Relaxed structures from a DFT study of H on O's site in a stack of amorphous HfO2 between TaN(001) electrodes with 4.8 more O per nm²

They can include metastable forms and reference structures, such as a clean host or a free molecule. Learned potentials proposed many of the starting structures, and made any amorphous part.

A periodic cell (HHf57N65O125Ta65), relaxed in r2SCAN:
313
Lattice="11.2093 0 0 0 11.2093 0 -0.2153 0.2225 28.7962" pbc="T T T"
Ta 10.711 0.148 0.043
Ta 7.022 6.289 0.034
Ta 3.586 1.133 0.074
N 5.77 1.319 0.057
Ta 7.83 1.913 0.086
Ta 0.992 2.784 0.148
Ta 5.465 3.576 0.095
Ta 9.657 4.274 0.144
Ta 1.885 9.758 0.097
N 4.089 10.162 0.143
N 8.298 10.79 0.116
N 3.201 3.234 0.206
N 0.522 4.899 0.248
N 4.957 5.716 0.173
N 9.192 6.604 0.246
N 6.779 8.37 0.208
N 10.962 9.235 0.181
N 2.27 7.625 0.267
N 2.762 5.423 1.576
Ta 1.529 0.52 2.103
Ta 10.205 2.361 2.106
Ta 7.521 3.913 2.066
N 0.136 7.079 2.057
N 4.503 7.986 2.112
N 8.911 8.766 2.134
N 6.16 10.39 2.059
N 3.625 1.256 2.169
N 6.976 6.063 2.231
Ta 5.829 1.355 2.331
N 8.055 1.745 2.26
Ta 3.102 3.472 2.34
N 5.324 3.58 2.32
N 2.023 9.532 2.294
Ta 4.048 10.243 2.288
Ta 8.24 10.777 2.276
N 10.507 0.12 2.365
N 1.089 2.75 2.434
N 9.718 4.491 2.409
Ta 0.748 4.997 2.391
Ta 4.761 5.75 2.394
Ta 9.124 6.652 2.375
Ta 2.368 7.348 2.378
Ta 6.733 8.291 2.372
Ta 11.103 9.227 2.372
N 1.552 0.624 4.333
Ta 3.699 0.911 4.299
N 7.442 4.014 4.292
Ta 0.363 6.973 4.32
Ta 7.852 1.836 4.412
N 10.036 2.246 4.351
Ta 7.209 6.271 4.405
Ta 4.52 7.831 4.354
Ta 8.719 8.667 4.426
Ta 6.276 10.63 4.385
N 8.489 10.891 4.415
N 3.101 3.089 4.537
Ta 5.209 3.719 4.529
Ta 2.808 5.351 4.543
N 9.431 6.581 4.544
N 10.876 9.082 4.516
Ta 1.789 9.722 4.485
Ta 10.62 0.131 4.625
N 5.704 1.58 4.591
N 4.072 10.011 4.584
Ta 0.974 2.659 4.71
Ta 9.652 4.422 4.66
N 5.035 5.825 4.691
N 2.415 7.593 4.657
N 6.569 8.443 4.664
N 0.641 4.86 4.766
N 3.477 0.977 6.525
Ta 7.741 4.031 6.531
N 7.851 1.816 6.564
N 7.136 6.227 6.624
N 0.192 7.164 6.581
N 4.46 7.966 6.633
N 1.916 9.76 6.645
N 6.241 10.609 6.577
Ta 8.48 10.879 6.61
Ta 1.328 0.662 6.681
Ta 10.069 2.428 6.668
Ta 3.397 3.145 6.716
N 5.563 3.714 6.652
Ta 9.267 6.735 6.7
N 8.795 8.783 6.673
Ta 10.949 9.388 6.664
Ta 5.592 1.51 6.792
N 2.856 5.372 6.77
N 1.11 2.876 6.883
N 9.827 4.608 6.893
Ta 2.314 7.609 6.914
Ta 6.58 8.431 6.898
Ta 4.072 10.132 6.899
Ta 5.011 5.832 6.961
N 10.468 0.286 7.085
Ta 0.7 5.045 7.055
Ta 8.07 2.077 8.714
N 7.613 4.127 8.694
N 8.385 10.985 8.734
Ta 3.751 1.005 8.833
Ta 5.363 3.731 8.845
Ta 7.141 6.205 8.848
Ta 0.371 7.091 8.85
N 10.921 9.252 8.849
Ta 6.306 10.413 8.812
N 1.422 0.588 8.918
N 5.919 1.514 8.944
N 10.172 2.415 8.866
N 3.233 3.157 8.884
N 9.335 6.718 8.909
Ta 2.036 9.588 8.908
Ta 1.057 2.756 9.016
Ta 2.8 5.361 9.03
Ta 4.699 7.923 8.993
Ta 9.917 4.574 9.072
N 2.561 7.463 9.124
N 6.987 8.382 9.107
N 4.973 5.81 9.239
N 4.153 10.027 9.166
Ta 10.362 0.21 9.386
N 0.763 4.947 9.398
Ta 8.938 8.684 9.626
O 7.853 2.284 10.691
O 7.199 5.811 10.831
O 6.205 10.615 10.797
O 3.962 1.057 10.939
O 5.224 3.604 10.861
O 9.475 10.167 10.865
O 2.941 5.134 11.042
O 0.469 7.228 11.039
O 2.277 9.617 10.99
O 10.325 1.244 11.119
O 1.435 2.735 11.082
O 9.84 4.594 11.128
O 4.765 7.919 11.108
Hf 6.047 1.405 11.289
H 10.768 7.42 11.349
O 8.894 7.848 11.401
Hf 5.254 5.868 11.528
Hf 4.299 9.972 11.599
Hf 0.871 5.148 11.892
Hf 3.483 3.124 12.114
Hf 0.722 1.176 12.391
Hf 8.921 2.476 12.42
Hf 8.593 5.973 12.413
Hf 1.448 8.684 12.608
O 0.316 10.423 12.609
O 7.578 1.03 12.758
Hf 9.439 9.62 12.826
O 5.23 2.372 12.996
O 7.871 4.157 12.983
O 6.569 6.553 13.032
O 5.287 10.999 13.03
O 4.431 4.83 13.083
O 2.548 1.466 13.231
O 1.916 4.098 13.241
O 1.726 6.625 13.243
O 10.576 5.561 13.291
O 10.653 8.149 13.255
O 3.289 9.24 13.329
O 10.662 2.144 13.526
O 7.824 8.935 14.052
Hf 6.116 1.087 14.249
O 9.495 10.869 14.403
Hf 3.097 5.234 14.558
O 4.351 6.97 14.624
O 8.458 2.481 14.701
O 8.508 6.193 14.718
Hf -0.021 6.839 14.807
Hf 6.399 7.523 14.757
O 1.319 8.665 14.847
Hf 7.487 4.263 15.012
O 3.371 3.211 15.143
O 0.752 0.48 15.212
Hf 2.641 1.235 15.248
Hf 3.375 8.549 15.382
O 4.535 0.685 15.528
Hf 10.024 1.45 15.484
O 7.101 0.127 15.743
O 5.285 9.195 15.664
O 1.726 6.273 15.805
O 10.128 8.363 15.847
O 6.147 3.027 15.898
Hf 8.405 9.783 15.882
O 6.376 5.874 16.052
Hf 0.484 9.879 16.224
O -0.103 2.874 16.38
O 2.66 10.281 16.525
O 7.47 8.075 16.571
O 3.797 5.139 16.734
O 10.61 5.758 16.699
O 8.469 4.323 16.834
Hf 8.686 6.478 16.848
O 9.938 10.821 16.825
Hf 4.348 3.209 16.962
Hf 5.522 10.75 17.023
O 2.697 1.952 17.165
O 3.605 7.649 17.258
O 8.944 1.736 17.494
O 5.447 1.559 17.832
Hf 10.429 3.989 17.79
Hf 2.162 6.234 17.841
Hf 5.316 6.373 17.842
O 0.945 8.809 17.893
O 7.259 10.157 17.891
O 0.821 0.39 18.097
Hf 7.267 2.728 18.056
O 1.317 4.334 18.4
O 5.762 4.263 18.384
O 9.491 7.595 18.359
O 7.407 6.286 18.597
Hf 10.07 0.427 18.748
Hf 2.375 10.248 18.728
O 4.527 10.575 18.823
Hf 1.726 2.251 18.867
O 3.778 5.903 19.146
O 5.678 8.036 19.117
Hf 7.704 8.515 19.065
O 10.919 2.396 19.162
O 3.672 3.056 19.18
O 8.561 3.695 19.31
O 1.036 6.763 19.509
O 9.404 9.839 19.464
Hf 10.931 8.38 19.579
Hf 4.739 1.295 19.821
O 6.816 1.64 19.793
O 2.698 0.791 19.919
O 0.772 10.068 20.108
O 10.368 4.976 20.219
O 2.971 8.954 20.16
O 9.197 1.167 20.434
Hf 4.55 4.474 20.361
Hf 8.24 5.412 20.376
O 8.504 7.375 20.742
Hf 4.885 9.057 20.787
O 7.086 9.472 20.937
Hf 10.058 2.924 21.005
Hf 1.131 5.385 21.053
O 6.373 4.9 21.205
Hf 7.507 0.372 21.293
O 0.997 3.209 21.317
O 5.342 11.275 21.359
O 4.876 2.718 21.486
O 3.119 5.009 21.637
O 10.907 8.403 21.716
O 4.839 7.407 21.841
Hf 1.718 9.509 21.882
O 8.645 4.178 22.09
O 1.932 7.21 22.122
Hf 8.645 8.605 22.374
O 3.623 9.915 22.397
O 8.945 10.62 22.42
O 0.89 11.226 22.622
O 7.229 1.701 22.711
O 10.395 1.902 22.686
O 0.114 5.377 22.736
Hf 6.302 3.507 22.844
Hf 3.736 6.426 23.148
O 9.358 6.89 23.185
Hf 4.449 0.29 23.32
Hf 1.079 2.362 23.308
Hf 0.318 7.36 23.505
Hf 10.395 11.125 23.724
O 2.837 1.39 23.916
O 4.821 4.726 23.861
Hf 9.43 4.903 23.858
O 7.427 8.437 24.009
O 1.503 9.009 24.023
O 6.237 10.844 24.009
O 10.074 9.061 24.2
O 5.292 2.146 24.329
O 2.118 3.81 24.339
O 7.576 3.506 24.536
O 4.554 7.934 24.536
O 10.761 3.561 24.642
O 2.153 6.6 24.618
O 9.052 1.009 24.811
O 0.496 1.127 24.991
Hf 7.115 1.338 25.045
O 8.086 5.853 25.014
O 3.772 10.429 25.012
O 10.693 6.26 25.084
Hf 8.962 7.669 25.324
Hf 6.055 9.279 25.305
Hf 3.911 3.412 25.386
Hf 2.854 8.418 25.517
Hf 0.978 4.895 25.702
Hf 2.256 0.381 25.766
Hf 10.049 2.266 26.306
Hf 7.352 4.52 26.408
O 7.828 8.956 26.526
O 6.337 11.18 26.509
O 2.861 4.718 26.599
O 3.363 1.722 26.682
O 7.804 2.263 26.781
O 5.379 3.8 26.76
O 9.383 4.347 26.836
O 1.9 9.858 26.801
O 0.622 3.215 26.919
O 10.298 0.364 26.967
O 6.734 6.412 26.962
O 1.018 6.498 27.099
O 3.49 7.252 27.092
O 10.02 7.991 27.067
O 5.048 9.136 27.083
Ta 2.598 5.834 28.294
Ta 5.969 10.608 28.346
Ta 8.674 8.919 28.373
N 1.327 0.936 28.583
N 7.314 4.341 28.633
Ta -0.058 7.268 28.62
N 9.79 2.405 28.657
Ta 4.328 8.132 28.704

A periodic cell (HHf57N65O125Ta65), relaxed in r2SCAN:
313
Lattice="11.2093 0 0 0 11.2093 0 -0.2153 0.2225 28.7962" pbc="T T T"
Ta 10.735 0.136 0.021
Ta 7.056 6.272 0.038
Ta 3.604 1.124 0.062
N 5.788 1.312 0.057
Ta 7.85 1.896 0.089
Ta 1.012 2.771 0.135
Ta 5.478 3.563 0.094
Ta 9.673 4.261 0.15
Ta 1.912 9.749 0.094
N 4.107 10.151 0.135
N 8.308 10.783 0.105
N 3.228 3.225 0.198
N 0.548 4.89 0.249
N 4.984 5.706 0.177
N 9.217 6.577 0.247
N 6.789 8.354 0.201
N 10.98 9.223 0.174
N 2.289 7.615 0.268
N 2.786 5.406 1.575
N 0.16 7.064 2.043
Ta 1.569 0.511 2.099
Ta 10.244 2.336 2.095
Ta 7.569 3.9 2.083
N 4.523 7.971 2.108
N 8.925 8.754 2.094
N 6.162 10.375 2.057
N 3.669 1.244 2.157
N 7.008 6.057 2.243
N 10.538 0.099 2.338
Ta 5.867 1.336 2.328
N 8.085 1.74 2.274
Ta 3.129 3.457 2.334
N 5.364 3.564 2.326
N 2.01 9.511 2.324
Ta 4.033 10.22 2.275
Ta 8.258 10.77 2.262
N 1.119 2.739 2.428
N 9.75 4.465 2.436
Ta 0.761 4.977 2.381
Ta 4.788 5.732 2.396
Ta 9.16 6.642 2.388
Ta 2.384 7.323 2.376
Ta 6.756 8.295 2.36
Ta 11.109 9.204 2.356
N 1.58 0.608 4.308
Ta 3.726 0.883 4.287
N 10.085 2.194 4.325
N 7.486 3.988 4.334
Ta 0.363 6.951 4.31
Ta 4.534 7.781 4.331
Ta 7.899 1.81 4.432
Ta 7.241 6.242 4.422
Ta 8.741 8.621 4.404
Ta 6.3 10.611 4.376
N 8.525 10.851 4.389
N 3.133 3.064 4.514
Ta 5.224 3.688 4.543
Ta 2.821 5.321 4.55
N 10.891 9.042 4.499
Ta 1.807 9.688 4.542
Ta 10.663 0.088 4.612
N 5.737 1.559 4.585
N 9.456 6.527 4.558
N 2.423 7.56 4.634
N 6.576 8.412 4.633
N 4.098 9.975 4.565
Ta 1.014 2.669 4.707
Ta 9.731 4.376 4.677
N 5.058 5.786 4.695
N 0.675 4.863 4.8
N 3.539 0.938 6.513
Ta 1.409 0.705 6.598
N 7.909 1.782 6.593
Ta 10.115 2.432 6.627
Ta 7.783 3.998 6.571
N 7.164 6.176 6.634
N 0.249 7.134 6.615
N 4.481 7.916 6.62
N 8.805 8.731 6.642
N 6.295 10.578 6.561
Ta 8.501 10.819 6.58
Ta 3.362 3.107 6.721
N 5.571 3.669 6.676
Ta 9.314 6.695 6.718
Ta 10.979 9.306 6.654
N 1.953 9.745 6.673
Ta 5.643 1.482 6.795
N 2.847 5.311 6.78
Ta 2.379 7.551 6.87
Ta 6.585 8.371 6.857
Ta 4.134 10.084 6.854
N 10.523 0.256 6.971
N 1.108 2.833 7.042
N 9.81 4.58 7.044
Ta 5.013 5.774 6.968
Ta 0.662 5.031 7.104
Ta 8.088 2.085 8.741
N 8.419 10.859 8.694
N 1.603 0.523 8.766
Ta 3.828 0.936 8.819
N 10.137 2.393 8.772
N 3.241 3.09 8.847
N 7.638 4.104 8.774
Ta 6.317 10.388 8.807
Ta 5.368 3.674 8.879
Ta 7.157 6.184 8.87
N 9.3 6.779 8.872
N 10.978 9.147 8.867
Ta 2.057 9.545 8.88
N 5.982 1.48 8.961
Ta 2.805 5.305 9.05
Ta 0.326 6.987 9.004
Ta 4.676 7.856 8.963
N 2.546 7.408 9.063
N 6.938 8.348 9.05
N 4.162 9.954 9.114
Ta 10.492 11.18 9.129
N 4.978 5.757 9.245
Ta 0.953 2.431 9.301
N 0.797 4.734 9.404
Ta 9.895 4.656 9.388
Ta 8.877 8.786 9.629
O 11.12 1.046 10.636
O 7.971 2.174 10.715
O 9.521 10.292 10.848
O 6.231 10.58 10.788
O 4.021 0.885 10.923
O 5.242 3.518 10.874
H 9.637 5.794 10.862
O 7.145 5.896 10.867
O 2.213 9.636 10.95
O 2.985 5.119 11.046
O 1.734 2.554 11.121
O 0.673 7.125 11.05
O 4.71 7.89 11.066
O 10.253 3.729 11.197
Hf 6.09 1.38 11.296
O 8.57 8.104 11.404
Hf 5.209 5.892 11.554
Hf 4.25 9.943 11.581
Hf 0.784 5.18 11.87
Hf 3.483 3.124 12.202
Hf 0.833 0.984 12.418
Hf 8.921 2.711 12.466
Hf 8.531 6.297 12.493
Hf 1.332 8.53 12.498
O 0.249 10.287 12.66
O 7.543 1.135 12.824
Hf 9.384 9.642 12.778
O 7.852 4.358 12.934
O 5.196 2.293 13.005
O 4.437 4.834 13.133
O 6.481 6.676 13.058
O 5.273 10.839 13.06
O 1.895 4.09 13.221
O 10.462 5.481 13.248
O 10.426 8.015 13.197
O 2.586 1.395 13.312
O 1.623 6.567 13.343
O 3.194 9.153 13.255
O 10.591 1.906 13.354
O 7.752 8.966 14.088
Hf 6.03 0.964 14.223
O 9.445 10.846 14.405
Hf 3.026 5.241 14.57
O 4.277 6.989 14.644
O 8.593 2.699 14.667
O 8.471 6.275 14.747
Hf -0.109 6.784 14.788
Hf 6.313 7.597 14.804
O 1.214 8.619 14.804
Hf 7.441 4.335 14.98
O 0.702 0.454 15.162
O 3.322 3.218 15.163
Hf 2.573 1.232 15.341
Hf 3.288 8.575 15.334
Hf 9.997 1.431 15.399
O 4.488 0.71 15.579
O 5.205 9.247 15.67
O 7.102 0.187 15.763
O 1.654 6.247 15.84
O 6.151 3.076 15.906
O 10.065 8.363 15.859
Hf 8.376 9.798 15.89
O 6.334 5.929 16.062
O -0.067 2.87 16.229
Hf 0.415 9.844 16.176
O 2.56 10.307 16.48
O 10.537 5.739 16.639
O 7.41 8.122 16.633
O 3.768 5.157 16.75
O 8.404 4.372 16.838
O 9.913 10.864 16.809
Hf 8.638 6.506 16.87
Hf 4.334 3.23 16.956
Hf 5.517 10.788 17.053
O 2.685 1.977 17.234
O 3.549 7.679 17.24
O 8.986 1.853 17.443
Hf 10.398 3.919 17.64
O 5.441 1.6 17.839
Hf 2.136 6.238 17.838
Hf 5.276 6.418 17.848
O 0.888 8.862 17.891
O 7.253 10.223 17.921
Hf 7.246 2.792 18.041
O 0.8 0.46 18.151
O 1.263 4.348 18.367
O 5.745 4.294 18.389
O 9.473 7.59 18.374
O 7.362 6.323 18.625
Hf 10.046 0.475 18.719
Hf 2.331 10.287 18.724
O 4.479 10.624 18.803
Hf 1.705 2.299 18.95
O 10.881 2.456 19.132
O 5.648 8.096 19.103
Hf 7.685 8.547 19.063
O 3.66 3.096 19.209
O 3.761 5.937 19.16
O 8.538 3.736 19.319
O 9.399 9.869 19.44
O 1.013 6.785 19.51
Hf 10.906 8.404 19.584
Hf 4.724 1.334 19.824
O 6.81 1.665 19.786
O 2.689 0.815 19.963
O 0.767 10.078 20.122
O 2.961 8.99 20.151
O 10.333 5.03 20.333
O 9.189 1.195 20.418
Hf 4.548 4.514 20.371
Hf 8.233 5.448 20.384
O 8.495 7.419 20.74
Hf 4.871 9.079 20.787
O 7.073 9.498 20.94
Hf 10.04 2.962 20.984
Hf 1.112 5.411 21.057
O 6.365 4.941 21.219
Hf 7.501 0.392 21.273
O 1.01 3.215 21.26
O 5.331 11.297 21.352
O 4.889 2.75 21.492
O 3.108 5.026 21.649
O 10.9 8.424 21.728
O 4.828 7.42 21.831
Hf 1.72 9.519 21.876
O 8.596 4.176 22.111
O 1.924 7.235 22.122
Hf 8.643 8.624 22.376
O 3.624 9.921 22.404
O 8.948 10.639 22.407
O 0.888 11.244 22.621
O 7.227 1.704 22.709
O 10.401 1.936 22.666
Hf 6.325 3.526 22.831
O 0.148 5.373 22.777
Hf 3.739 6.432 23.145
O 9.364 6.895 23.177
Hf 4.462 0.297 23.312
Hf 1.085 2.357 23.283
Hf 0.319 7.378 23.511
Hf 10.392 11.134 23.715
Hf 9.436 4.91 23.849
O 2.84 1.381 23.9
O 4.828 4.734 23.868
O 7.427 8.434 24.01
O 1.505 9.022 24.038
O 6.25 10.847 24.006
O 10.066 9.076 24.204
O 5.295 2.146 24.334
O 2.126 3.796 24.334
O 4.561 7.936 24.533
O 7.573 3.497 24.55
O 10.757 3.57 24.649
O 2.16 6.604 24.616
O 9.059 1.023 24.803
O 0.501 1.143 24.978
Hf 7.119 1.342 25.039
O 8.094 5.847 25.013
O 3.79 10.429 25.012
O 10.694 6.276 25.091
Hf 8.962 7.668 25.323
Hf 6.057 9.282 25.299
Hf 3.923 3.416 25.375
Hf 2.864 8.421 25.517
Hf 2.263 0.377 25.747
Hf 0.985 4.899 25.68
Hf 10.061 2.269 26.299
Hf 7.366 4.506 26.408
O 7.831 8.952 26.528
O 6.337 11.177 26.508
O 2.865 4.713 26.592
O 3.367 1.712 26.674
O 7.813 2.255 26.787
O 5.384 3.795 26.775
O 9.389 4.345 26.848
O 1.914 9.859 26.797
O 0.632 3.219 26.912
O 10.314 0.354 26.952
O 6.756 6.399 26.97
O 1.028 6.491 27.098
O 3.503 7.237 27.088
O 10.021 7.984 27.069
O 5.056 9.12 27.079
Ta 2.61 5.82 28.288
Ta 5.981 10.594 28.338
Ta 8.683 8.908 28.378
N 1.344 0.924 28.578
N 9.805 2.389 28.648
N 7.327 4.323 28.646
Ta -0.047 7.258 28.612
Ta 4.338 8.115 28.698

A periodic cell (HHf57N65O125Ta65), relaxed in r2SCAN:
313
Lattice="11.2093 0 0 0 11.2093 0 -0.2153 0.2225 28.7962" pbc="T T T"
Ta 10.776 0.122 0.027
Ta 3.627 1.122 0.04
N 5.827 1.331 0.06
Ta 7.882 1.898 0.079
Ta 1.071 2.773 0.115
Ta 5.504 3.608 0.072
Ta 9.713 4.28 0.138
N 5.049 5.734 0.144
Ta 7.163 6.294 0.059
Ta 1.972 9.759 0.08
N 4.143 10.164 0.119
N 8.353 10.796 0.111
N 3.274 3.242 0.174
N 0.61 4.9 0.237
N 6.845 8.363 0.211
N 11.041 9.215 0.196
N 9.296 6.607 0.256
N 2.333 7.63 0.27
N 2.857 5.427 1.552
Ta 1.631 0.556 2.039
N 6.226 10.383 2.035
N 3.724 1.269 2.145
Ta 10.287 2.374 2.09
Ta 7.637 3.898 2.058
N 0.223 7.062 2.072
N 4.575 7.983 2.101
N 8.976 8.781 2.137
N 7.06 6.046 2.223
N 10.594 0.126 2.306
Ta 5.915 1.35 2.311
N 8.148 1.746 2.251
Ta 3.197 3.469 2.315
N 5.43 3.573 2.284
N 2.061 9.545 2.288
Ta 4.097 10.244 2.277
Ta 8.319 10.788 2.285
N 1.178 2.784 2.386
N 9.825 4.513 2.41
Ta 0.858 5.013 2.369
Ta 4.855 5.746 2.365
Ta 9.21 6.668 2.385
Ta 2.442 7.337 2.383
Ta 6.816 8.288 2.365
Ta 11.157 9.187 2.41
N 1.652 0.716 4.233
Ta 3.783 0.917 4.273
N 10.096 2.202 4.312
N 7.547 4.003 4.299
Ta 4.613 7.833 4.331
Ta 6.355 10.621 4.346
Ta 7.907 1.809 4.396
Ta 7.263 6.282 4.361
Ta 0.338 7.064 4.366
Ta 8.83 8.733 4.431
N 3.203 3.106 4.518
Ta 5.315 3.748 4.482
Ta 2.88 5.357 4.512
Ta 1.868 9.774 4.494
N 4.152 10.008 4.55
N 8.594 10.923 4.452
Ta 10.78 0.16 4.561
N 5.77 1.585 4.571
Ta 1.02 2.734 4.622
Ta 9.765 4.393 4.636
N 9.437 6.58 4.592
N 2.458 7.612 4.598
N 0.718 4.924 4.716
N 5.098 5.833 4.685
N 6.678 8.438 4.675
N 10.947 9.166 4.677
Ta 1.485 0.59 6.532
N 3.584 0.993 6.49
Ta 7.823 4.006 6.55
N 6.293 10.649 6.548
N 7.942 1.785 6.56
Ta 10.118 2.458 6.598
N 5.636 3.76 6.613
N 7.243 6.237 6.62
N 0.275 7.053 6.641
N 4.539 7.98 6.634
Ta 8.411 10.796 6.631
Ta 3.466 3.183 6.708
N 2.959 5.401 6.727
N 8.905 8.794 6.711
N 2.085 9.689 6.694
N 10.515 0.205 6.753
Ta 5.67 1.566 6.769
N 1.175 2.779 6.78
Ta 9.319 6.788 6.772
Ta 2.389 7.545 6.8
N 9.891 4.637 6.887
Ta 6.683 8.426 6.887
Ta 4.242 10.134 6.864
Ta 0.794 4.943 7.035
Ta 5.127 5.862 6.961
Ta 11.138 9.197 6.966
Ta 8.09 2.103 8.712
N 7.683 4.134 8.741
N 1.586 0.685 8.756
Ta 3.784 1.032 8.801
N 10.2 2.403 8.773
Ta 5.427 3.764 8.824
Ta 6.33 10.434 8.81
N 8.477 10.997 8.76
Ta 10.71 0.14 8.926
N 5.97 1.536 8.93
N 3.292 3.183 8.899
Ta 7.179 6.204 8.865
N 9.373 6.641 8.872
N 2.534 7.553 8.943
Ta 1.111 2.922 8.951
Ta 2.766 5.288 9.004
Ta 0.346 7.251 8.971
Ta 4.709 7.996 8.956
Ta 1.844 9.724 8.964
Ta 9.897 4.53 9.101
N 4.065 10.072 9.06
N 4.931 5.851 9.208
N 6.925 8.358 9.171
N 10.855 9.25 9.224
N 0.693 5.057 9.392
Ta 8.785 9.091 9.692
O 10.61 0.724 10.743
O 7.945 2.196 10.7
O 6.045 10.709 10.775
O 3.905 1.132 10.891
O 5.264 3.62 10.853
O 7.16 5.841 10.857
O 1.37 2.738 11.024
O 2.91 5.15 11.011
O 2.152 9.734 10.992
O 9.739 4.439 11.145
O 0.526 7.195 11.068
O 4.68 7.946 11.08
O 8.622 10.06 11.246
Hf 6.017 1.495 11.254
H 10.114 7.489 11.315
O 9.127 7.659 11.364
Hf 5.197 5.873 11.513
Hf 4.205 9.933 11.579
Hf 0.801 5.2 11.872
Hf 3.376 3.102 12.058
Hf 0.682 1.008 12.207
Hf 8.83 2.634 12.479
Hf 8.497 5.969 12.483
Hf 1.301 8.573 12.575
O 0.163 10.292 12.693
O 7.422 1.237 12.845
O 5.045 2.277 12.972
O 7.659 4.192 13.005
O 6.506 6.657 13.014
Hf 9.368 9.563 13.007
O 4.391 4.824 13.058
O 5.2 10.793 13.092
O 2.434 1.418 13.199
O 1.882 4.085 13.196
O 10.566 1.939 13.308
O 10.478 5.46 13.301
O 1.639 6.563 13.307
O 10.563 8.028 13.34
O 3.164 9.143 13.281
Hf 5.909 0.961 14.211
O 7.757 8.915 14.161
Hf 3.035 5.214 14.533
O 9.354 10.897 14.482
O 4.285 6.953 14.64
O 8.621 2.674 14.707
O 8.423 6.184 14.739
Hf -0.096 6.755 14.844
Hf 6.32 7.518 14.798
O 1.244 8.589 14.883
O 3.29 3.215 15.147
Hf 7.411 4.253 15.063
O 0.67 0.434 15.247
Hf 2.506 1.291 15.231
Hf 3.302 8.549 15.356
Hf 10.005 1.429 15.472
O 4.377 0.689 15.563
O 5.217 9.197 15.672
O 6.985 0.155 15.752
O 1.652 6.171 15.833
O 6.1 2.998 15.907
O 10.04 8.342 15.892
Hf 8.294 9.81 15.987
O 6.308 5.869 16.078
Hf 0.41 9.815 16.239
O -0.079 2.874 16.307
O 2.586 10.218 16.56
O 10.527 5.72 16.703
O 7.389 8.066 16.654
O 3.759 5.111 16.762
O 8.391 4.326 16.889
Hf 8.62 6.469 16.886
O 9.879 10.804 16.868
Hf 4.292 3.182 16.969
Hf 5.42 10.752 17.043
O 2.629 1.954 17.187
O 3.541 7.617 17.247
O 8.964 1.786 17.47
Hf 10.373 3.911 17.732
O 5.386 1.544 17.848
Hf 2.116 6.193 17.844
Hf 5.249 6.367 17.858
O 0.864 8.799 17.927
O 7.178 10.17 17.905
O 0.783 0.397 18.129
Hf 7.222 2.711 18.078
O 5.723 4.225 18.399
O 1.253 4.315 18.418
O 9.435 7.545 18.405
O 7.335 6.27 18.634
Hf 2.309 10.239 18.739
Hf 10.051 0.404 18.77
O 4.465 10.561 18.85
Hf 1.686 2.247 18.908
O 5.613 8.04 19.126
Hf 7.64 8.495 19.085
O 10.871 2.392 19.163
O 3.628 3.044 19.204
O 3.733 5.886 19.167
O 8.503 3.661 19.349
O 0.987 6.745 19.519
O 9.341 9.816 19.461
Hf 10.874 8.356 19.604
Hf 4.694 1.285 19.842
O 6.783 1.589 19.787
O 2.658 0.776 19.951
O 0.701 10.068 20.123
O 2.907 8.947 20.175
O 10.311 4.971 20.281
O 9.165 1.144 20.445
Hf 4.521 4.461 20.374
Hf 8.203 5.401 20.386
O 8.449 7.368 20.764
Hf 4.83 9.059 20.793
Hf 10.015 2.909 21.008
O 7.034 9.455 20.956
Hf 1.094 5.367 21.054
O 6.338 4.898 21.218
Hf 7.479 0.343 21.3
O 0.969 3.187 21.307
O 5.305 11.261 21.375
O 4.865 2.707 21.492
O 3.084 4.992 21.649
O 10.869 8.395 21.736
O 4.799 7.398 21.836
Hf 1.675 9.501 21.886
O 8.583 4.148 22.108
O 1.894 7.202 22.128
Hf 8.605 8.581 22.4
O 3.581 9.905 22.411
O 8.922 10.594 22.434
O 0.852 11.225 22.627
O 7.212 1.681 22.708
O 10.364 1.897 22.693
Hf 6.305 3.497 22.842
O 0.105 5.355 22.759
Hf 3.709 6.41 23.137
O 9.342 6.865 23.187
Hf 4.433 0.274 23.328
Hf 1.052 2.33 23.303
Hf 0.282 7.35 23.516
Hf 10.373 11.081 23.745
Hf 9.435 4.867 23.838
O 2.811 1.35 23.916
O 4.813 4.717 23.858
O 7.39 8.387 24.031
O 1.459 9.006 24.035
O 6.235 10.832 24.005
O 10.024 9.025 24.223
O 5.276 2.129 24.328
O 2.116 3.781 24.336
O 4.532 7.925 24.532
O 7.561 3.45 24.551
O 10.767 3.533 24.642
O 2.13 6.585 24.611
O 9.047 0.986 24.815
O 8.054 5.788 24.946
O 0.485 1.102 25.005
Hf 7.112 1.328 25.043
O 3.779 10.409 25.031
O 10.666 6.237 25.099
Hf 8.909 7.609 25.348
Hf 6.038 9.279 25.303
Hf 3.918 3.418 25.372
Hf 2.83 8.397 25.504
Hf 0.978 4.885 25.684
Hf 2.259 0.378 25.78
Hf 10.068 2.239 26.302
Hf 7.389 4.496 26.403
O 7.855 9.001 26.516
O 6.331 11.186 26.515
O 2.866 4.726 26.579
O 3.396 1.721 26.66
O 7.839 2.249 26.786
O 5.402 3.82 26.756
O 9.418 4.338 26.824
O 1.918 9.833 26.799
O 0.65 3.203 26.899
O 10.292 0.325 26.963
O 6.944 6.447 26.965
O 1.035 6.53 27.08
O 3.518 7.247 27.075
O 10.034 8.009 27.051
O 5.11 9.103 27.102
Ta 2.622 5.844 28.271
Ta 8.699 8.957 28.348
Ta 6.017 10.599 28.356
N 1.366 0.918 28.509
N 7.363 4.325 28.632
Ta -0.029 7.298 28.588
N 9.849 2.389 28.654
Ta 4.373 8.11 28.698
